Relaxed surfaces of Rh5Mn2Fe2Hg3 (Pmmm)

Miller indices refer to the conventional cell with roughly a = 3.0 Å, b = 3.0 Å, c = 21.4 Å. A slab's termination, or an adsorbate's site, needn't be the most stable one. Unless it was free, the lattice is the bulk crystal's, which may come from another functional.

A (001) slab (2 Fe, 3 Hg, 2 Mn and 5 Rh atoms, net moment 17.8 μB), relaxed in r2SCAN with the first 7 atoms held:
12
Lattice="3.017 0 0 0 3.0161 0 0 0 32.8311" pbc="T T F"
Rh 0 0 11.987
Mn 1.508 1.508 13.546
Rh 0 0 15.054
Mn 1.508 1.508 16.562
Rh 0 0 18.121
Fe 1.508 1.508 19.598
Rh 0 0 21.001
Hg 1.508 1.508 7.213
Rh 0 0 9.11
Fe 1.508 1.508 10.519
Hg 1.508 1.508 22.921
Hg 1.508 0 25.786

A (112) slab (10 Fe, 15 Hg, 10 Mn and 25 Rh atoms, net moment 93.8 μB), relaxed in r2SCAN with the first 25 atoms held:
60
Lattice="4.266 0 0 -0.0013 21.6388 0 0 0 25.8131" pbc="T T F"
Rh 0.001 19.957 10.815
Mn 2.134 21.435 11.113
Rh 0.003 1.325 11.42
Hg 0.002 11.807 11.352
Fe 2.136 2.773 11.711
Rh 2.135 13.706 11.734
Hg 3.202 8.927 11.861
Rh 0.003 4.148 11.988
Fe 0.002 15.081 12.011
Rh 2.135 16.529 12.302
Hg 2.136 6.047 12.37
Mn 0.002 18.058 12.609
Rh 2.135 19.536 12.907
Mn 0.002 21.014 13.204
Hg 2.136 11.387 13.443
Rh 2.136 0.904 13.511
Fe 0.003 2.352 13.802
Rh 0.003 13.286 13.825
Hg 1.069 8.507 13.952
Rh 2.136 3.727 14.079
Fe 2.136 14.661 14.102
Rh 0.003 16.109 14.393
Hg 0.003 5.627 14.461
Mn 2.136 17.638 14.7
Rh 0.003 19.116 14.998
Hg 4.259 13.099 6.8
Rh 2.126 14.538 7.728
Fe 4.262 15.904 7.944
Rh 2.131 17.331 8.22
Mn 0 18.863 8.369
Rh 2.136 20.373 8.765
Mn 0.007 0.271 8.984
Hg 2.123 12.121 9.138
Rh 2.143 1.75 9.418
Hg 1.167 9.218 9.475
Fe 0.015 3.186 9.688
Rh 4.257 14.083 9.705
Hg 0.039 6.351 9.813
Rh 2.16 4.54 10.006
Fe 2.129 15.505 9.965
Rh 4.264 16.949 10.229
Mn 2.133 18.491 10.513
Mn 2.135 20.578 15.295
Rh 0.003 0.478 15.582
Rh 2.128 12.905 15.796
Fe 2.135 1.925 15.85
Rh 0.003 3.335 16.123
Fe 4.262 14.274 16.131
Rh 2.132 15.694 16.392
Hg 4.254 11.434 16.576
Hg 2.109 9.489 16.73
Hg 2.115 5.257 16.756
Mn 0.001 17.165 16.833
Hg 4.183 7.44 16.905
Rh 2.134 18.696 17.047
Mn 0.002 20.197 17.442
Rh 2.136 0.077 17.588
Fe 0.003 1.494 17.874
Rh 2.136 2.843 18.116
Hg 0.002 4.196 19.161

A (001) slab (4 Fe, 6 Hg, 4 Mn and 10 Rh atoms, net moment 35.6 μB), relaxed in r2SCAN:
24
Lattice="3.017 0 0 0 6.0321 0 0 0 35.5541" pbc="T T F"
Hg 1.508 0 7.236
Hg 1.508 1.522 9.923
Hg 1.508 4.51 9.923
Rh 0 0 11.833
Rh 0 3.016 11.83
Fe 1.508 1.507 13.238
Fe 1.508 4.525 13.238
Rh 0 0 14.709
Rh 0 3.016 14.707
Mn 1.508 1.508 16.27
Mn 1.508 4.524 16.27
Rh 0 0 17.777
Rh 0 3.016 17.777
Mn 1.508 1.508 19.284
Mn 1.508 4.524 19.284
Rh 0 0 20.847
Rh 0 3.016 20.845
Fe 1.508 1.509 22.317
Fe 1.508 4.523 22.317
Rh 0 0 23.725
Rh 0 3.016 23.722
Hg 1.508 1.494 25.631
Hg 1.508 4.538 25.631
Hg 1.508 3.016 28.319

A (113) slab (12 Fe, 18 Hg, 12 Mn and 30 Rh atoms, net moment 111.3 μB), relaxed in r2SCAN with the first 38 atoms held:
72
Lattice="4.266 0 0 -2.1349 22.1582 0 0 0 29.1041" pbc="T T F"
Hg 3.202 7.999 11.489
Rh 0.001 19.078 11.489
Hg 2.136 5.084 11.724
Rh 2.135 12.769 11.814
Mn 2.134 20.522 11.924
Fe 0.002 14.112 12.219
Rh 0.001 22.015 12.375
Rh 2.135 15.526 12.645
Fe 0.003 1.271 12.801
Mn 0.002 17.019 13.096
Rh 2.136 2.613 13.206
Hg 2.136 10.298 13.296
Hg 1.069 7.383 13.531
Rh 2.135 18.462 13.531
Hg 0.003 4.468 13.766
Rh 0.003 12.153 13.856
Mn 0.002 19.906 13.966
Fe 2.136 13.496 14.261
Rh 2.135 21.399 14.417
Rh 0.003 14.91 14.687
Fe 2.137 0.655 14.843
Mn 2.136 16.403 15.138
Rh 0.004 1.998 15.248
Hg 0.003 9.682 15.338
Hg 3.203 6.767 15.573
Rh 0.003 17.846 15.573
Hg 2.137 3.852 15.808
Rh 2.136 11.537 15.898
Mn 2.136 19.29 16.008
Fe 0.003 12.88 16.303
Rh 0.003 20.783 16.459
Rh 2.136 14.294 16.729
Fe 0.004 0.039 16.885
Mn 0.003 15.787 17.18
Rh 2.137 1.382 17.29
Hg 2.137 9.066 17.381
Hg 1.071 6.151 17.615
Rh 2.136 17.23 17.615
Hg 0.009 12.761 6.773
Rh 2.139 14.084 7.858
Fe 0.005 15.382 8.24
Rh 2.136 16.761 8.668
Hg 2.157 11.586 9.036
Mn 0.002 18.248 8.959
Hg 1.255 8.754 9.264
Rh 2.133 19.702 9.491
Rh 0.005 13.381 9.806
Mn -0.001 21.206 9.854
Fe 2.137 14.746 10.215
Rh 0.001 0.477 10.421
Rh 0.002 16.157 10.627
Fe 2.131 1.886 10.825
Mn 2.134 17.654 11.058
Hg -0.007 10.931 11.216
Rh -0.007 3.197 11.281
Rh 0.014 10.954 17.823
Hg 0.013 3.219 17.888
Mn 0.003 18.655 18.046
Fe 2.142 12.265 18.279
Rh 2.135 20.151 18.477
Rh 0.006 13.674 18.683
Fe 0.001 21.563 18.889
Mn 2.138 15.103 19.25
Rh 0.001 0.77 19.298
Rh 0.005 16.607 19.613
Hg 3.017 5.396 19.84
Hg 2.115 2.565 20.068
Mn 2.136 18.061 20.145
Rh 0.001 19.547 20.437
Fe 2.132 20.927 20.865
Rh 2.134 0.067 21.246
Hg -0.002 1.389 22.331

A (111) slab (10 Fe, 15 Hg, 10 Mn and 25 Rh atoms, net moment 94.3 μB), relaxed in r2SCAN with the first 20 atoms held:
60
Lattice="4.266 0 0 -2.1336 21.3211 0 0 0 24.4066" pbc="T T F"
Rh 2.135 2.412 10.388
Fe 0.002 3.881 10.536
Rh 2.135 5.277 10.676
Hg 0.002 7.204 10.87
Hg 0.002 12.623 11.415
Rh 2.135 14.551 11.608
Fe 0.002 15.946 11.749
Rh 2.135 17.416 11.896
Mn 0.002 18.968 12.052
Hg 3.202 9.807 12.203
Rh 2.135 20.468 12.203
Mn 2.136 0.646 12.354
Rh 0.003 2.198 12.51
Fe 2.136 3.668 12.658
Rh 0.003 5.063 12.798
Hg 2.136 6.991 12.992
Hg 2.136 12.41 13.537
Rh 0.003 14.337 13.731
Fe 2.136 15.733 13.871
Rh 0.003 17.202 14.019
Hg -0.019 13.289 6.899
Hg -0.864 10.055 7.487
Rh 2.109 14.954 7.535
Fe -0.014 16.333 7.613
Rh 2.124 17.792 7.743
Mn -0.006 19.337 7.745
Rh 2.131 20.884 7.982
Mn 2.136 1.123 8.054
Hg 2.165 7.205 8.234
Rh 0.007 2.637 8.347
Fe 2.142 4.086 8.481
Rh 0.016 5.468 8.666
Hg 2.13 12.723 9.22
Rh -0.012 14.723 9.554
Fe 2.126 16.162 9.664
Hg 1.169 9.899 9.849
Rh -0.005 17.623 9.785
Mn 2.13 19.188 9.915
Rh -0.001 20.681 10.053
Mn 0.001 0.853 10.214
Mn 2.136 18.761 14.193
Rh 0.005 20.255 14.353
Mn 0.007 0.426 14.491
Rh 2.142 1.991 14.622
Hg 0.969 9.715 14.558
Fe 0.011 3.452 14.743
Rh 2.149 4.891 14.852
Hg 0.008 6.891 15.187
Rh 2.122 14.146 15.741
Fe -0.004 15.528 15.926
Rh 2.131 16.977 16.06
Hg -0.027 12.409 16.173
Mn 0.001 18.491 16.353
Rh 2.138 20.051 16.425
Mn 2.143 0.277 16.662
Rh 0.013 1.822 16.663
Fe 2.152 3.281 16.794
Rh 0.028 4.66 16.871
Hg 3.002 9.559 16.919
Hg 2.157 6.325 17.508

A (110) slab (10 Fe, 15 Hg, 10 Mn and 25 Rh atoms, net moment 94 μB), relaxed in r2SCAN with the first 24 atoms held:
60
Lattice="4.266 0 0 0 21.2141 0 0 0 23.9385" pbc="T T F"
Rh 0.001 0 10.369
Mn 2.134 1.508 10.369
Rh 0.001 3.067 10.369
Fe 2.134 4.544 10.369
Rh 0.001 5.947 10.369
Hg 2.134 7.884 10.369
Hg 2.134 13.33 10.369
Rh 0.001 15.267 10.369
Fe 2.134 16.67 10.369
Rh 0.001 18.147 10.369
Mn 2.134 19.707 10.369
Hg 1.068 10.607 11.436
Rh 2.135 0 12.502
Mn 0.002 1.508 12.502
Rh 2.135 3.067 12.502
Fe 0.002 4.544 12.502
Rh 2.135 5.947 12.502
Hg 0.002 7.884 12.502
Hg 0.002 13.33 12.502
Rh 2.135 15.267 12.502
Fe 0.002 16.67 12.502
Rh 2.135 18.147 12.502
Mn 0.002 19.707 12.502
Hg 3.202 10.607 13.569
Hg 0.974 10.607 7.062
Hg 0.022 7.622 7.781
Hg 0.022 13.592 7.781
Mn 0.006 1.551 8.186
Mn 0.006 19.663 8.186
Rh 2.138 0 8.281
Rh 2.14 3.084 8.322
Fe 0.007 4.54 8.304
Fe 0.007 16.674 8.304
Rh 2.14 18.131 8.322
Rh 2.145 5.934 8.353
Rh 2.145 15.28 8.353
Hg 3.153 10.607 9.225
Rh 0.008 3.071 14.624
Fe 2.141 4.536 14.596
Rh 0.011 5.977 14.564
Rh 0.011 15.237 14.564
Fe 2.141 16.678 14.596
Rh 0.008 18.144 14.624
Rh 0.007 0 14.664
Mn 2.141 1.5 14.653
Hg 2.123 8.022 14.717
Hg 2.123 13.192 14.717
Mn 2.141 19.714 14.653
Hg 0.351 10.607 16.537
Rh 2.164 5.949 16.591
Rh 2.164 15.266 16.591
Rh 2.144 0 16.744
Rh 2.145 3.106 16.67
Fe 0.02 4.571 16.659
Fe 0.02 16.644 16.659
Rh 2.145 18.108 16.67
Mn 0.012 1.567 16.825
Mn 0.012 19.647 16.825
Hg 0.02 7.649 17.087
Hg 0.02 13.565 17.087
